Relaxed surfaces of TiW3 (Fm-3m)

Miller indices refer to the conventional cell with roughly a = 6.4 Å. A slab's termination, or an adsorbate's site, needn't be the most stable one. Unless it was free, the lattice is the bulk crystal's, which may come from another functional.

A (110) slab (4 Ti and 12 W atoms), relaxed in r2SCAN:
16
Lattice="4.4686 0 0 0 6.3196 0 0 0 21.443" pbc="T T F"
Ti 0 0 7.321
W 2.234 1.609 7.423
W 2.234 4.71 7.423
W 0 3.16 7.51
W 2.234 0 9.571
W 0 1.574 9.599
Ti 2.234 3.16 9.625
W 0 4.745 9.599
Ti 0 0 11.818
W 2.234 1.586 11.844
W 2.234 4.734 11.844
W 0 3.16 11.872
W 2.234 0 13.933
W 0 1.551 14.02
W 0 4.769 14.02
Ti 2.234 3.16 14.122

A (110) slab with H added as an adsorbate (1 H, 8 Ti and 24 W atoms), relaxed in r2SCAN with the first 16 atoms held:
33
Lattice="4.4686 6.3196 0 -4.4686 6.3196 0 0 0 21.443" pbc="T T F"
Ti 0 0 6.071
Ti 0 6.32 6.071
W -2.234 4.71 6.173
W 2.234 4.71 6.173
W -2.234 7.929 6.173
W 2.234 7.929 6.173
W 0 3.16 6.26
W 0 9.479 6.26
W 0 1.574 8.349
W 0 4.745 8.349
W -2.234 6.32 8.321
W 2.234 6.32 8.321
W 0 7.894 8.349
W 0 11.065 8.349
Ti -2.234 3.16 8.375
Ti 2.234 3.16 8.375
W 0.003 3.155 10.623
W -2.226 4.735 10.605
W 2.228 4.734 10.597
Ti -4.466 6.315 10.574
Ti 0.005 6.324 10.571
W -2.228 7.904 10.595
W 2.236 7.907 10.596
W -0.004 9.484 10.623
W -2.196 6.312 12.71
W 2.237 6.331 12.692
W -0.009 1.539 12.766
W 0.051 4.764 12.769
W -0.008 7.878 12.771
W -0.015 11.086 12.767
Ti -2.219 3.168 12.886
Ti -2.237 9.455 12.884
H -2.922 4.841 13.842

A (110) slab with H added as an adsorbate (1 H, 8 Ti and 24 W atoms), relaxed in r2SCAN with the first 16 atoms held:
33
Lattice="4.4686 6.3196 0 -4.4686 6.3196 0 0 0 21.443" pbc="T T F"
Ti 0 0 6.071
Ti 0 6.32 6.071
W -2.234 4.71 6.173
W 2.234 4.71 6.173
W -2.234 7.929 6.173
W 2.234 7.929 6.173
W 0 3.16 6.26
W 0 9.479 6.26
W 0 1.574 8.349
W 0 4.745 8.349
W -2.234 6.32 8.321
W 2.234 6.32 8.321
W 0 7.894 8.349
W 0 11.065 8.349
Ti -2.234 3.16 8.375
Ti 2.234 3.16 8.375
Ti 0 0 10.563
W 0.003 3.16 10.627
W -2.235 4.73 10.596
W 2.233 4.737 10.599
Ti 0 6.32 10.563
W -2.235 7.902 10.599
W 2.234 7.909 10.596
W -0.004 9.479 10.623
W -2.238 6.303 12.69
W 2.23 6.336 12.69
W 0.013 1.562 12.793
W 0.013 4.757 12.793
W -0.007 7.838 12.772
W -0.007 11.121 12.772
Ti -2.18 9.479 12.871
Ti 2.184 9.479 12.866
H -0.483 3.16 13.82

A (110) slab with H added as an adsorbate (1 H, 8 Ti and 24 W atoms), relaxed in r2SCAN with the first 16 atoms held:
33
Lattice="4.4686 6.3196 0 -4.4686 6.3196 0 0 0 21.443" pbc="T T F"
Ti 0 0 6.071
Ti 0 6.32 6.071
W -2.234 4.71 6.173
W 2.234 4.71 6.173
W -2.234 7.929 6.173
W 2.234 7.929 6.173
W 0 3.16 6.26
W 0 9.479 6.26
W 0 1.574 8.349
W 0 4.745 8.349
W -2.234 6.32 8.321
W 2.234 6.32 8.321
W 0 7.894 8.349
W 0 11.065 8.349
Ti -2.234 3.16 8.375
Ti 2.234 3.16 8.375
W 0 3.16 10.626
W -2.232 4.732 10.598
W 2.232 4.732 10.598
Ti 0 6.326 10.559
W -2.236 7.907 10.598
W 2.236 7.907 10.598
W 0 9.48 10.626
Ti 0 12.633 10.559
W -2.234 6.32 12.69
W 2.234 6.32 12.69
W 0 1.535 12.786
W 0 4.786 12.787
W 0 7.857 12.772
W 0 11.102 12.772
Ti -2.217 9.48 12.881
Ti 2.217 9.48 12.881
H 0 3.16 13.858

A (110) slab with OH added as an adsorbate (1 H, 1 O, 8 Ti and 24 W atoms), relaxed in r2SCAN with the first 16 atoms held:
34
Lattice="4.4686 6.3196 0 -4.4686 6.3196 0 0 0 21.443" pbc="T T F"
Ti 0 0 6.071
Ti 0 6.32 6.071
W -2.234 4.71 6.173
W 2.234 4.71 6.173
W -2.234 7.929 6.173
W 2.234 7.929 6.173
W 0 3.16 6.26
W 0 9.479 6.26
W 0 1.574 8.349
W 0 4.745 8.349
W -2.234 6.32 8.321
W 2.234 6.32 8.321
W 0 7.894 8.349
W 0 11.065 8.349
Ti -2.234 3.16 8.375
Ti 2.234 3.16 8.375
W -0.004 3.16 10.636
W -2.235 4.731 10.594
W 2.227 4.736 10.599
Ti -0.002 6.323 10.557
Ti 4.466 6.316 10.557
W -2.242 7.904 10.599
W 2.234 7.908 10.594
W 0.005 9.48 10.626
W -2.254 6.316 12.689
W 2.215 6.324 12.689
W 0.011 1.537 12.826
W 0.011 4.783 12.826
W 0.003 7.839 12.767
W 0.003 11.12 12.767
Ti -2.169 9.48 12.863
Ti 2.174 9.48 12.904
O -0.615 3.16 14.166
H -0.527 3.162 15.125

A (110) slab with OH added as an adsorbate (1 H, 1 O, 8 Ti and 24 W atoms), relaxed in r2SCAN with the first 16 atoms held:
34
Lattice="4.4686 6.3196 0 -4.4686 6.3196 0 0 0 21.443" pbc="T T F"
Ti 0 0 6.071
Ti 0 6.32 6.071
W -2.234 4.71 6.173
W 2.234 4.71 6.173
W -2.234 7.929 6.173
W 2.234 7.929 6.173
W 0 3.16 6.26
W 0 9.479 6.26
W 0 1.574 8.349
W 0 4.745 8.349
W -2.234 6.32 8.321
W 2.234 6.32 8.321
W 0 7.894 8.349
W 0 11.065 8.349
Ti -2.234 3.16 8.375
Ti 2.234 3.16 8.375
Ti 0 6.342 10.549
Ti 0 12.617 10.549
W 0 3.16 10.621
W -2.225 4.731 10.602
W 2.225 4.731 10.602
W -2.244 7.908 10.602
W 2.244 7.908 10.602
W 0 9.479 10.634
W -2.234 6.32 12.699
W 2.234 6.32 12.699
W 0 1.473 12.806
W 0 4.847 12.806
W 0 7.876 12.771
W 0 11.083 12.771
Ti -2.226 3.16 12.907
Ti 2.226 3.16 12.907
O 0 3.16 14.135
H 0 3.16 15.099

A (110) slab with OH added as an adsorbate (1 H, 1 O, 8 Ti and 24 W atoms), relaxed in r2SCAN with the first 16 atoms held:
34
Lattice="4.4686 6.3196 0 -4.4686 6.3196 0 0 0 21.443" pbc="T T F"
Ti 0 0 6.071
Ti 0 6.32 6.071
W -2.234 4.71 6.173
W 2.234 4.71 6.173
W -2.234 7.929 6.173
W 2.234 7.929 6.173
W 0 3.16 6.26
W 0 9.479 6.26
W 0 1.574 8.349
W 0 4.745 8.349
W -2.234 6.32 8.321
W 2.234 6.32 8.321
W 0 7.894 8.349
W 0 11.065 8.349
Ti -2.234 3.16 8.375
Ti 2.234 3.16 8.375
Ti 0.002 0.001 10.574
W 0 3.163 10.622
W -2.239 4.728 10.583
W 2.233 4.737 10.592
Ti -0.006 6.32 10.576
W -2.237 7.906 10.619
W 2.236 7.904 10.592
W 0.004 9.475 10.624
W -2.262 6.289 12.72
W 2.216 6.322 12.688
W -0.073 1.568 12.771
W 0.01 4.766 12.771
W 0.041 7.876 12.783
W 0.021 11.109 12.764
Ti 2.24 3.19 12.894
Ti 2.223 9.494 12.865
O -1.688 7.922 14.137
H -1.607 7.814 15.089

A (110) slab with Cl added as an adsorbate (1 Cl, 8 Ti and 24 W atoms), relaxed in r2SCAN with the first 16 atoms held:
33
Lattice="4.4686 6.3196 0 -4.4686 6.3196 0 0 0 21.443" pbc="T T F"
Ti 0 0 6.071
Ti 0 6.32 6.071
W -2.234 4.71 6.173
W 2.234 4.71 6.173
W -2.234 7.929 6.173
W 2.234 7.929 6.173
W 0 3.16 6.26
W 0 9.479 6.26
W 0 1.574 8.349
W 0 4.745 8.349
W -2.234 6.32 8.321
W 2.234 6.32 8.321
W 0 7.894 8.349
W 0 11.065 8.349
Ti -2.234 3.16 8.375
Ti 2.234 3.16 8.375
Ti 0 6.337 10.545
Ti 0 12.624 10.545
W 0 3.16 10.632
W -2.226 4.73 10.601
W 2.226 4.73 10.601
W -2.243 7.91 10.602
W 2.243 7.91 10.602
W 0 9.48 10.629
W -2.234 6.321 12.688
W 2.234 6.321 12.688
W 0 1.475 12.813
W 0 4.845 12.815
W 0 7.868 12.758
W 0 11.095 12.758
Ti -2.221 9.482 12.926
Ti 2.221 9.482 12.926
Cl 0 3.158 14.628

A (110) slab with OH added as an adsorbate (1 H, 1 O, 8 Ti and 24 W atoms), relaxed in RPBE with the first 16 atoms held:
34
Lattice="4.5116 6.3804 0 -4.5116 6.3804 0 0 0 21.5074" pbc="T T F"
Ti 0 0 6.07
Ti 0 6.38 6.07
W -2.256 4.754 6.184
W 2.256 4.754 6.184
W -2.256 8.007 6.184
W 2.256 8.007 6.184
W 0 3.19 6.262
W 0 9.571 6.262
W -2.256 6.38 8.342
W 2.256 6.38 8.342
W 0 1.588 8.37
Ti -2.256 3.19 8.395
Ti 2.256 3.19 8.395
W 0 4.793 8.37
W 0 7.968 8.37
W 0 11.173 8.37
W -2.254 4.776 10.637
W 2.252 4.781 10.64
Ti -4.51 6.379 10.599
Ti 0.001 6.382 10.599
W -2.26 7.98 10.64
W 2.258 7.985 10.637
W -0.002 3.19 10.681
W 0.008 9.571 10.667
W -2.273 6.38 12.747
W 2.239 6.382 12.747
W 0.008 7.911 12.819
W 0.008 11.231 12.819
W 0.02 1.551 12.885
W 0.02 4.831 12.884
Ti -2.184 9.571 12.926
Ti 2.197 9.571 12.968
O -0.629 3.191 14.264
H -0.527 3.195 15.229

A (110) slab with OH added as an adsorbate (1 H, 1 O, 8 Ti and 24 W atoms), relaxed in RPBE with the first 16 atoms held:
34
Lattice="4.5116 6.3804 0 -4.5116 6.3804 0 0 0 21.5074" pbc="T T F"
Ti 0 0 6.07
Ti 0 6.38 6.07
W -2.256 4.754 6.184
W 2.256 4.754 6.184
W -2.256 8.007 6.184
W 2.256 8.007 6.184
W 0 3.19 6.262
W 0 9.571 6.262
W -2.256 6.38 8.342
W 2.256 6.38 8.342
W 0 1.588 8.37
Ti -2.256 3.19 8.395
Ti 2.256 3.19 8.395
W 0 4.793 8.37
W 0 7.968 8.37
W 0 11.173 8.37
W -2.251 4.778 10.644
W 2.245 4.774 10.649
Ti -4.506 6.379 10.605
Ti -0.007 6.375 10.603
W -2.252 7.984 10.64
W 2.254 7.979 10.634
W 0.002 3.194 10.68
W -0.01 9.569 10.668
W 2.277 6.414 12.714
W -0.024 1.52 12.793
W -2.227 6.37 12.751
W -0.01 7.913 12.821
W 0.015 11.198 12.812
W -0.012 4.799 12.913
Ti 2.234 9.568 12.942
Ti -2.253 9.548 13.039
O 1.147 4.064 14.539
H 1.545 4.673 15.184

A (110) slab with OH added as an adsorbate (1 H, 1 O, 8 Ti and 24 W atoms), relaxed in RPBE with the first 16 atoms held:
34
Lattice="4.5116 6.3804 0 -4.5116 6.3804 0 0 0 21.5074" pbc="T T F"
Ti 0 0 6.07
Ti 0 6.38 6.07
W -2.256 4.754 6.184
W 2.256 4.754 6.184
W -2.256 8.007 6.184
W 2.256 8.007 6.184
W 0 3.19 6.262
W 0 9.571 6.262
W -2.256 6.38 8.342
W 2.256 6.38 8.342
W 0 1.588 8.37
Ti -2.256 3.19 8.395
Ti 2.256 3.19 8.395
W 0 4.793 8.37
W 0 7.968 8.37
W 0 11.173 8.37
W -2.246 4.776 10.645
W 2.246 4.776 10.645
Ti 0 6.401 10.593
W -2.265 7.986 10.645
W 2.265 7.986 10.645
Ti 0 12.741 10.593
W 0 3.19 10.668
W 0 9.572 10.676
W -2.255 6.381 12.759
W 2.255 6.381 12.759
W 0 7.948 12.824
W 0 11.196 12.823
W 0 1.487 12.871
W 0 4.896 12.872
Ti -2.252 9.571 12.971
Ti 2.252 9.571 12.971
O 0 3.19 14.237
H 0 3.189 15.211

A (110) slab with Cl added as an adsorbate (1 Cl, 8 Ti and 24 W atoms), relaxed in RPBE with the first 16 atoms held:
33
Lattice="4.5116 6.3804 0 -4.5116 6.3804 0 0 0 21.5074" pbc="T T F"
Ti 0 0 6.07
Ti 0 6.38 6.07
W -2.256 4.754 6.184
W 2.256 4.754 6.184
W -2.256 8.007 6.184
W 2.256 8.007 6.184
W 0 3.19 6.262
W 0 9.571 6.262
W -2.256 6.38 8.342
W 2.256 6.38 8.342
W 0 1.588 8.37
Ti -2.256 3.19 8.395
Ti 2.256 3.19 8.395
W 0 4.793 8.37
W 0 7.968 8.37
W 0 11.173 8.37
W -2.247 4.775 10.645
W 2.247 4.775 10.645
Ti 0 6.396 10.589
W -2.265 7.987 10.645
W 2.265 7.987 10.645
Ti 0 12.746 10.589
W 0 3.19 10.676
W 0 9.571 10.672
W -2.256 6.381 12.749
W 2.256 6.381 12.749
W 0 7.937 12.813
W 0 11.205 12.813
W 0 1.494 12.874
W 0 4.888 12.873
Ti -2.234 9.571 12.985
Ti 2.234 9.571 12.985
Cl 0 3.191 14.736

A (110) slab with N added as an adsorbate (1 N, 8 Ti and 24 W atoms), relaxed in RPBE with the first 16 atoms held:
33
Lattice="4.5116 6.3804 0 -4.5116 6.3804 0 0 0 21.5074" pbc="T T F"
Ti 0 0 6.07
Ti 0 6.38 6.07
W -2.256 4.754 6.184
W 2.256 4.754 6.184
W -2.256 8.007 6.184
W 2.256 8.007 6.184
W 0 3.19 6.262
W 0 9.571 6.262
W -2.256 6.38 8.342
W 2.256 6.38 8.342
W 0 1.588 8.37
Ti -2.256 3.19 8.395
Ti 2.256 3.19 8.395
W 0 4.793 8.37
W 0 7.968 8.37
W 0 11.173 8.37
W 0 3.19 10.635
Ti 0 6.406 10.592
Ti 0.001 12.735 10.592
W -2.249 4.78 10.651
W 2.249 4.779 10.651
W -2.262 7.981 10.651
W 2.262 7.981 10.651
W 0 9.571 10.697
W -2.255 6.38 12.763
W 2.257 6.38 12.763
W 0.001 7.927 12.831
W 0.001 11.214 12.831
W 0.001 1.581 12.857
W 0.001 4.8 12.857
Ti -2.244 9.57 13.041
Ti 2.247 9.57 13.041
N -0.004 3.191 13.953

A (310) slab (11 Ti and 33 W atoms), relaxed in r2SCAN:
44
Lattice="6.3196 0 0 0 9.9922 0 0 0 24.7322" pbc="T T F"
Ti 0 0 7.413
W 1.425 5.194 7.582
W 4.895 5.194 7.582
W 3.16 9.861 7.606
Ti 3.16 3.086 8.206
W 1.566 7.98 8.343
W 4.753 7.98 8.343
W 0 3.117 8.446
W 1.575 0.997 9.296
W 4.745 0.997 9.296
W 3.16 6.02 9.422
Ti 0 6.04 9.457
W 1.584 3.997 10.33
W 4.736 3.997 10.33
W 0 9.007 10.373
Ti 3.16 9.003 10.392
W 3.16 1.993 11.34
Ti 0 1.988 11.351
W 1.587 7.014 11.411
W 4.733 7.014 11.411
W 1.58 0 12.366
W 4.74 0 12.366
W 0 4.996 12.366
Ti 3.16 4.996 12.366
W 1.587 2.978 13.321
W 4.733 2.978 13.321
Ti 0 8.004 13.381
W 3.16 7.999 13.392
Ti 3.16 0.989 14.34
W 0 0.985 14.359
W 1.584 5.996 14.402
W 4.736 5.996 14.402
Ti 0 3.952 15.275
W 3.16 3.973 15.311
W 1.575 8.995 15.436
W 4.745 8.995 15.436
W 0 6.875 16.286
W 1.566 2.012 16.389
W 4.753 2.012 16.389
Ti 3.16 6.906 16.526
W 3.16 0.131 17.126
W 1.425 4.798 17.15
W 4.895 4.798 17.15
Ti 0 0 17.319

A (531) slab (20 Ti and 60 W atoms), relaxed in r2SCAN:
80
Lattice="7.7399 0 0 2.58 15.2633 0 0 0 25.4221" pbc="T T F"
W 2.63 10.168 7.629
W 5.062 10.946 7.858
Ti 7.69 11.816 7.936
W 3.626 3.239 7.968
Ti 6.372 4.119 7.962
W 2.55 12.643 8.222
W 1.28 4.921 8.34
W 3.819 5.828 8.581
W 5.126 13.516 8.552
W 6.384 6.707 8.737
W 7.672 14.39 8.721
Ti 7.706 0.004 8.843
Ti 8.977 7.6 8.849
W 2.608 0.905 9.161
W 3.892 8.49 9.187
W 5.171 1.718 9.547
W 6.448 9.337 9.522
W 7.759 2.599 9.714
W 9.051 10.245 9.759
Ti 2.569 3.465 10.142
Ti 3.891 11.13 10.093
W 5.152 4.349 10.314
W 6.466 11.998 10.309
W 7.726 5.227 10.583
W 9.027 12.888 10.567
W 2.571 6.116 10.834
W 3.868 13.773 10.826
Ti 5.158 6.974 11.12
Ti 6.453 14.614 11.115
W 6.452 0.221 11.35
W 7.743 7.847 11.35
W 1.27 1.089 11.613
W 2.57 8.719 11.643
W 3.874 1.938 11.929
W 5.165 9.585 11.909
Ti 6.442 2.823 12.188
Ti 7.739 10.463 12.178
W 2.573 11.347 12.446
W 1.265 3.698 12.47
W 3.865 4.577 12.721
W 5.165 12.213 12.701
W 6.457 5.443 12.976
W 7.765 13.092 12.952
Ti 1.291 6.327 13.244
Ti 2.588 13.967 13.234
W 3.865 7.204 13.513
W 5.156 14.852 13.493
W 5.179 0.437 13.809
W 6.46 8.07 13.779
W 7.738 1.305 14.072
W 9.027 8.943 14.072
Ti 2.577 2.175 14.307
Ti 3.872 9.815 14.302
W 5.162 3.017 14.596
W 6.459 10.674 14.588
W 9.044 11.563 14.839
W 7.743 3.902 14.855
W 2.564 4.791 15.113
W 3.878 12.441 15.108
Ti 5.139 5.66 15.329
Ti 6.461 13.325 15.28
W 7.719 6.544 15.663
W 9.011 14.19 15.709
W 2.582 7.453 15.901
W 3.859 15.072 15.875
W 5.138 8.3 16.236
W 3.842 0.622 16.262
Ti 6.484 1.522 16.579
Ti 7.792 9.19 16.574
W 1.358 2.399 16.701
W 2.646 10.082 16.685
W 5.211 10.962 16.841
W 3.904 3.274 16.87
W 7.749 11.868 17.082
W 6.48 4.147 17.2
Ti 1.34 4.974 17.486
Ti 2.658 12.671 17.46
W 5.404 13.551 17.455
W 3.968 5.843 17.564
W 6.4 6.621 17.793

A (311) slab (14 Ti and 42 W atoms), relaxed in r2SCAN:
56
Lattice="4.4686 0 0 0 14.8208 0 0 0 28.078" pbc="T T F"
W 0 1.349 7.605
W 0 13.624 8.017
W 2.234 6.54 8.169
Ti 2.234 3.517 8.302
Ti 0 10.89 8.283
W 2.234 0.689 8.776
W 0 8.092 8.819
W 0 5.498 9.33
W 2.234 12.793 9.303
W 0 2.704 9.692
W 2.234 10.103 9.669
Ti 0 14.808 10.247
Ti 2.234 7.476 10.354
W 2.234 4.737 10.651
W 0 12.114 10.679
W 2.234 2.039 11.176
W 0 9.478 11.158
W 0 6.75 11.672
W 2.234 14.159 11.668
Ti 0 4.04 12.139
Ti 2.234 11.471 12.131
W 0 1.358 12.613
W 2.234 8.79 12.626
W 2.234 6.059 13.095
W 0 13.475 13.09
W 2.234 3.367 13.55
W 0 10.773 13.551
Ti 2.234 0.674 14.039
Ti 0 8.084 14.039
W 0 5.395 14.527
W 2.234 12.801 14.528
W 0 2.693 14.988
W 2.234 10.11 14.983
W 2.234 7.378 15.452
W 0 14.811 15.465
Ti 2.234 4.697 15.947
Ti 0 12.128 15.94
W 2.234 2.009 16.41
W 0 9.418 16.406
W 0 6.69 16.92
W 2.234 14.13 16.902
W 0 4.054 17.399
W 2.234 11.431 17.427
Ti 2.234 8.692 17.724
Ti 0 1.36 17.831
W 2.234 6.065 18.409
W 0 13.465 18.386
W 0 10.67 18.748
W 2.234 3.376 18.775
W 2.234 0.659 19.302
W 0 8.077 19.26
Ti 0 5.278 19.795
Ti 2.234 12.651 19.776
W 2.234 9.629 19.909
W 0 2.544 20.061
W 0 14.819 20.473

A (531) slab (10 Ti and 30 W atoms), relaxed in r2SCAN with the first 16 atoms held:
40
Lattice="7.7399 0 0 -1.29 7.6316 0 0 0 25.155" pbc="T T F"
W 1.29 6.759 10.575
W 1.29 1.526 10.842
Ti 0 3.925 11.109
W 6.45 6.323 11.376
W 6.45 1.09 11.643
W 5.16 3.489 11.91
Ti 3.87 5.887 12.177
W 3.87 0.654 12.444
W 2.58 3.053 12.711
W 1.29 5.451 12.978
Ti 1.29 0.218 13.245
W 0 2.617 13.512
W 6.45 5.015 13.779
W 5.16 7.414 14.046
Ti 5.16 2.18 14.313
W 3.87 4.579 14.58
W 5.033 0.908 7.624
W 3.861 3.174 7.857
Ti 2.573 5.621 7.935
W 2.614 0.402 8.221
W 1.324 2.804 8.549
W 0.04 5.185 8.716
Ti -1.261 7.598 8.874
W 6.462 2.425 9.19
W 5.208 4.813 9.528
W 3.876 7.222 9.761
Ti 3.87 1.988 10.09
W 2.577 4.378 10.312
W 2.586 6.98 14.838
W 2.567 1.734 15.115
Ti 1.266 4.151 15.302
W -0.021 6.511 15.709
W -0.018 1.293 15.878
W 6.471 3.673 16.249
Ti 5.134 6.135 16.557
W 5.124 0.923 16.681
W 3.82 3.293 16.838
W 2.536 5.648 17.09
Ti 2.576 0.493 17.455
W 1.237 3.069 17.462
